Relaxed structures from a DFT study of PhSH adsorbed on Si(100)-(2×1), with one OH and one H on each dimer, and every OH on the same side of the row

They can include metastable forms and reference structures, such as a clean host or a free molecule. Learned potentials proposed many of the starting structures, and made any amorphous part.

A slab (C6H30O4SSi56), relaxed in r2SCAN+rVV10 with the first 32 atoms held:
97
Lattice="10.8715 0 0 0 10.8715 0 0 0 32" pbc="T T F"
H 0.806 0.806 5.006
H 6.239 0.804 5
H 1.912 1.912 5.006
H 7.35 1.914 5
H 3.524 3.524 5.006
H 8.957 3.522 5
H 4.63 4.63 5.006
H 10.068 4.632 5
H 0.804 6.239 5
H 6.242 6.242 5.006
H 7.348 7.348 5.006
H 1.914 7.35 5
H 3.522 8.957 5
H 8.959 8.959 5.006
H 4.632 10.068 5
H 10.066 10.066 5.006
Si 0 0 5.928
Si 5.436 0 5.928
Si 2.718 2.718 5.928
Si 8.154 2.718 5.928
Si 0 5.436 5.928
Si 5.436 5.436 5.928
Si 2.718 8.154 5.928
Si 8.154 8.154 5.928
Si 4.077 1.359 7.287
Si 9.513 1.359 7.287
Si 1.359 4.077 7.287
Si 6.795 4.077 7.287
Si 4.077 6.795 7.287
Si 9.513 6.795 7.287
Si 1.359 9.513 7.287
Si 6.795 9.513 7.287
Si 8.135 0.025 8.644
Si 5.463 2.703 8.645
Si 10.847 2.738 8.644
Si 8.171 5.406 8.644
Si 2.697 5.46 8.642
Si 0.028 8.137 8.644
Si 5.411 8.175 8.641
Si 2.733 10.846 8.644
Si 1.346 1.35 9.925
Si 4.085 4.09 9.923
Si 6.78 6.782 9.918
Si 9.524 9.524 9.922
Si 6.807 1.369 10.079
Si 9.504 4.064 10.082
Si 1.365 6.796 10.079
Si 4.073 9.509 10.076
Si 2.74 2.698 11.209
Si 8.176 8.125 11.199
Si 10.862 0.008 11.281
Si 5.429 5.443 11.277
Si 5.443 0.002 11.45
Si 8.16 2.71 11.511
Si 0.004 5.422 11.456
Si 2.728 8.145 11.489
Si 6.878 9.423 12.644
Si 4.027 1.43 12.708
Si 1.442 3.983 12.667
Si 9.446 6.843 12.7
Si 1.3 9.573 12.732
Si 9.573 1.284 12.812
Si 6.722 4.147 12.75
Si 4.137 6.731 12.791
Si 2.238 0.504 13.915
Si 7.656 5.949 13.944
Si 5.967 7.688 13.944
Si 10.376 8.624 13.913
Si 8.632 10.289 13.945
Si 0.538 2.232 13.966
Si 4.919 3.222 13.953
Si 3.173 4.908 13.963
H 2.669 0.153 15.303
H 5.277 2.831 15.35
H 8.043 5.601 15.346
H 10.702 8.226 15.311
O 0.188 2.719 15.517
O 2.563 5.189 15.483
O 5.595 8.246 15.471
O 8.028 10.465 15.495
H 0.73 3.456 15.826
H 6.215 8.92 15.783
H 2.738 6.054 15.895
H 3.229 9.041 16.246
H 8.692 10.418 16.195
S 2.937 8.054 17.108
H 1.645 10.684 17.244
C 1.297 8.577 17.525
C 0.926 9.921 17.514
H 10.23 0.464 17.845
H 0.651 6.559 17.895
C 0.369 7.605 17.901
C 10.501 10.285 17.855
C 9.573 9.316 18.231
C 9.951 7.978 18.256
H 9.236 7.217 18.543
H 8.567 9.603 18.517

A slab (C6H30O4SSi56), relaxed in r2SCAN+rVV10 with the first 32 atoms held:
97
Lattice="10.8715 0 0 0 10.8715 0 0 0 32" pbc="T T F"
H 0.806 0.806 5.006
H 6.239 0.804 5
H 1.912 1.912 5.006
H 7.35 1.914 5
H 3.524 3.524 5.006
H 8.957 3.522 5
H 4.63 4.63 5.006
H 10.068 4.632 5
H 0.804 6.239 5
H 6.242 6.242 5.006
H 7.348 7.348 5.006
H 1.914 7.35 5
H 3.522 8.957 5
H 8.959 8.959 5.006
H 4.632 10.068 5
H 10.066 10.066 5.006
Si 0 0 5.928
Si 5.436 0 5.928
Si 2.718 2.718 5.928
Si 8.154 2.718 5.928
Si 0 5.436 5.928
Si 5.436 5.436 5.928
Si 2.718 8.154 5.928
Si 8.154 8.154 5.928
Si 4.077 1.359 7.287
Si 9.513 1.359 7.287
Si 1.359 4.077 7.287
Si 6.795 4.077 7.287
Si 4.077 6.795 7.287
Si 9.513 6.795 7.287
Si 1.359 9.513 7.287
Si 6.795 9.513 7.287
Si 8.132 0.026 8.642
Si 5.463 2.703 8.645
Si 10.847 2.739 8.643
Si 8.166 5.412 8.645
Si 2.7 5.459 8.644
Si 0.029 8.137 8.644
Si 5.412 8.174 8.646
Si 2.737 10.84 8.642
Si 1.35 1.345 9.914
Si 4.088 4.089 9.927
Si 6.777 6.784 9.931
Si 9.521 9.525 9.918
Si 6.799 1.363 10.08
Si 9.503 4.072 10.076
Si 1.373 6.804 10.079
Si 4.072 9.504 10.085
Si 2.745 2.683 11.2
Si 8.179 8.133 11.207
Si 10.869 0.004 11.266
Si 5.422 5.443 11.292
Si 0.008 5.433 11.444
Si 8.154 2.714 11.493
Si 2.731 8.146 11.509
Si 5.436 10.87 11.465
Si 1.44 3.977 12.631
Si 4.015 1.423 12.723
Si 6.722 4.135 12.75
Si 9.464 6.858 12.701
Si 6.876 9.42 12.664
Si 1.295 9.586 12.74
Si 9.576 1.294 12.773
Si 4.131 6.721 12.825
Si 2.217 0.515 13.943
Si 0.523 2.25 13.943
Si 7.686 5.931 13.922
Si 10.371 8.647 13.934
Si 8.631 10.331 13.931
Si 4.922 3.212 13.959
Si 3.152 4.872 13.961
Si 5.991 7.661 13.957
H 2.592 0.156 15.346
H 5.275 2.806 15.349
H 8.119 5.588 15.307
H 10.717 8.272 15.34
O 2.416 5.078 15.434
O 0.127 2.783 15.469
O 5.679 8.181 15.521
O 8.01 10.619 15.461
H 0.695 3.505 15.772
H 6.216 8.938 15.79
H 8.548 0.294 16.041
H 2.907 5.524 16.155
H 4.872 7.048 17.037
H 6.886 5.752 17.247
H 8.162 3.643 17.274
C 7.112 3.636 17.546
C 6.396 4.826 17.518
C 5.04 4.826 17.842
S 4.078 6.314 17.85
H 7.051 1.524 17.946
C 6.491 2.45 17.917
C 5.14 2.455 18.245
C 4.41 3.635 18.2
H 3.352 3.632 18.438
H 4.644 1.534 18.525

A slab (C6H30O4SSi56), relaxed in r2SCAN+rVV10 with the first 32 atoms held:
97
Lattice="10.8715 0 0 0 10.8715 0 0 0 32" pbc="T T F"
H 0.806 0.806 5.006
H 6.239 0.804 5
H 1.912 1.912 5.006
H 7.35 1.914 5
H 3.524 3.524 5.006
H 8.957 3.522 5
H 4.63 4.63 5.006
H 10.068 4.632 5
H 0.804 6.239 5
H 6.242 6.242 5.006
H 7.348 7.348 5.006
H 1.914 7.35 5
H 3.522 8.957 5
H 8.959 8.959 5.006
H 4.632 10.068 5
H 10.066 10.066 5.006
Si 0 0 5.928
Si 5.436 0 5.928
Si 2.718 2.718 5.928
Si 8.154 2.718 5.928
Si 0 5.436 5.928
Si 5.436 5.436 5.928
Si 2.718 8.154 5.928
Si 8.154 8.154 5.928
Si 4.077 1.359 7.287
Si 9.513 1.359 7.287
Si 1.359 4.077 7.287
Si 6.795 4.077 7.287
Si 4.077 6.795 7.287
Si 9.513 6.795 7.287
Si 1.359 9.513 7.287
Si 6.795 9.513 7.287
Si 8.128 0.021 8.644
Si 5.452 2.689 8.645
Si 10.85 2.743 8.642
Si 8.181 5.42 8.644
Si 2.693 5.457 8.641
Si 0.015 8.129 8.644
Si 5.417 8.179 8.644
Si 2.745 10.857 8.645
Si 1.367 1.373 9.921
Si 4.062 4.066 9.918
Si 6.806 6.806 9.924
Si 9.499 9.504 9.925
Si 6.786 1.347 10.082
Si 9.517 4.079 10.079
Si 1.355 6.792 10.076
Si 4.09 9.524 10.079
Si 5.456 5.409 11.201
Si 0.021 10.854 11.207
Si 2.71 2.725 11.276
Si 8.144 8.163 11.281
Si 2.726 8.157 11.449
Si 8.156 2.705 11.457
Si 0.009 5.428 11.488
Si 5.442 10.865 11.513
Si 4.159 6.707 12.647
Si 9.595 1.267 12.668
Si 6.726 4.127 12.702
Si 9.453 6.855 12.732
Si 1.31 9.587 12.703
Si 4.003 1.431 12.751
Si 1.417 4.013 12.787
Si 6.856 9.439 12.813
Si 4.935 3.234 13.946
Si 3.243 4.971 13.944
Si 7.656 5.908 13.915
Si 5.912 7.574 13.947
Si 10.395 8.659 13.909
Si 2.199 0.506 13.952
Si 0.455 2.193 13.963
Si 8.694 10.386 13.966
H 2.556 0.112 15.349
H 5.321 2.885 15.347
H 7.982 5.509 15.314
H 10.838 8.309 15.294
O 8.347 -0.001 15.52
O 10.723 2.474 15.486
O 2.854 5.525 15.469
O 5.304 7.754 15.494
H 8.886 0.739 15.826
H 3.471 6.196 15.792
H 10.858 3.352 15.883
H 5.964 7.721 16.199
H 0.472 6.363 16.258
S 0.137 5.382 17.111
H 9.805 8.058 17.181
C 9.396 5.974 17.538
C 9.068 7.329 17.487
C 7.789 7.747 17.836
H 7.552 8.804 17.789
H 8.689 3.992 17.985
C 8.442 5.047 17.961
C 7.172 5.473 18.323
C 6.837 6.823 18.26
H 6.438 4.747 18.648
H 5.847 7.152 18.554

A slab (C6H30O4SSi56), relaxed in r2SCAN+rVV10 with the first 32 atoms held:
97
Lattice="10.8715 0 0 0 10.8715 0 0 0 32" pbc="T T F"
H 0.806 0.806 5.006
H 6.239 0.804 5
H 1.912 1.912 5.006
H 7.35 1.914 5
H 3.524 3.524 5.006
H 8.957 3.522 5
H 4.63 4.63 5.006
H 10.068 4.632 5
H 0.804 6.239 5
H 6.242 6.242 5.006
H 7.348 7.348 5.006
H 1.914 7.35 5
H 3.522 8.957 5
H 8.959 8.959 5.006
H 4.632 10.068 5
H 10.066 10.066 5.006
Si 0 0 5.928
Si 5.436 0 5.928
Si 2.718 2.718 5.928
Si 8.154 2.718 5.928
Si 0 5.436 5.928
Si 5.436 5.436 5.928
Si 2.718 8.154 5.928
Si 8.154 8.154 5.928
Si 4.077 1.359 7.287
Si 9.513 1.359 7.287
Si 1.359 4.077 7.287
Si 6.795 4.077 7.287
Si 4.077 6.795 7.287
Si 9.513 6.795 7.287
Si 1.359 9.513 7.287
Si 6.795 9.513 7.287
Si 8.129 0.02 8.644
Si 5.453 2.688 8.645
Si 10.851 2.742 8.642
Si 8.182 5.419 8.644
Si 2.693 5.457 8.641
Si 0.015 8.128 8.645
Si 5.417 8.178 8.644
Si 2.745 10.857 8.646
Si 1.367 1.372 9.924
Si 4.062 4.065 9.918
Si 6.807 6.806 9.923
Si 9.5 9.504 9.926
Si 6.787 1.346 10.082
Si 9.518 4.078 10.079
Si 1.355 6.791 10.077
Si 4.089 9.523 10.08
Si 5.458 5.408 11.199
Si 0.022 10.852 11.21
Si 2.711 2.725 11.277
Si 8.144 8.162 11.281
Si 8.158 2.704 11.456
Si 0.011 5.428 11.489
Si 2.726 8.156 11.451
Si 5.443 10.864 11.512
Si 4.161 6.706 12.645
Si 9.596 1.266 12.668
Si 6.728 4.125 12.7
Si 9.454 6.855 12.732
Si 1.309 9.584 12.709
Si 4.004 1.429 12.75
Si 1.419 4.013 12.791
Si 6.856 9.438 12.812
Si 4.939 3.231 13.944
Si 3.25 4.97 13.944
Si 7.658 5.906 13.913
Si 5.915 7.571 13.946
Si 10.391 8.658 13.916
Si 2.201 0.505 13.953
Si 0.456 2.192 13.964
Si 8.691 10.386 13.966
H 5.326 2.883 15.346
H 7.984 5.507 15.311
H 10.82 8.307 15.306
H 2.56 0.114 15.35
O 8.339 0 15.518
O 10.721 2.474 15.485
O 2.877 5.528 15.471
O 5.311 7.745 15.497
H 8.881 0.736 15.829
H 3.496 6.202 15.783
H 0.023 3.34 15.893
H 0.503 6.333 16.241
H 5.975 7.7 16.197
S 0.218 5.345 17.105
H 9.788 7.969 17.255
C 9.449 5.86 17.527
C 9.073 7.203 17.523
H 8.811 3.838 17.888
C 8.525 4.883 17.901
C 7.774 7.559 17.868
H 7.5 8.609 17.864
C 6.851 6.586 18.24
C 7.234 5.249 18.258
H 6.523 4.483 18.542
H 5.844 6.867 18.528
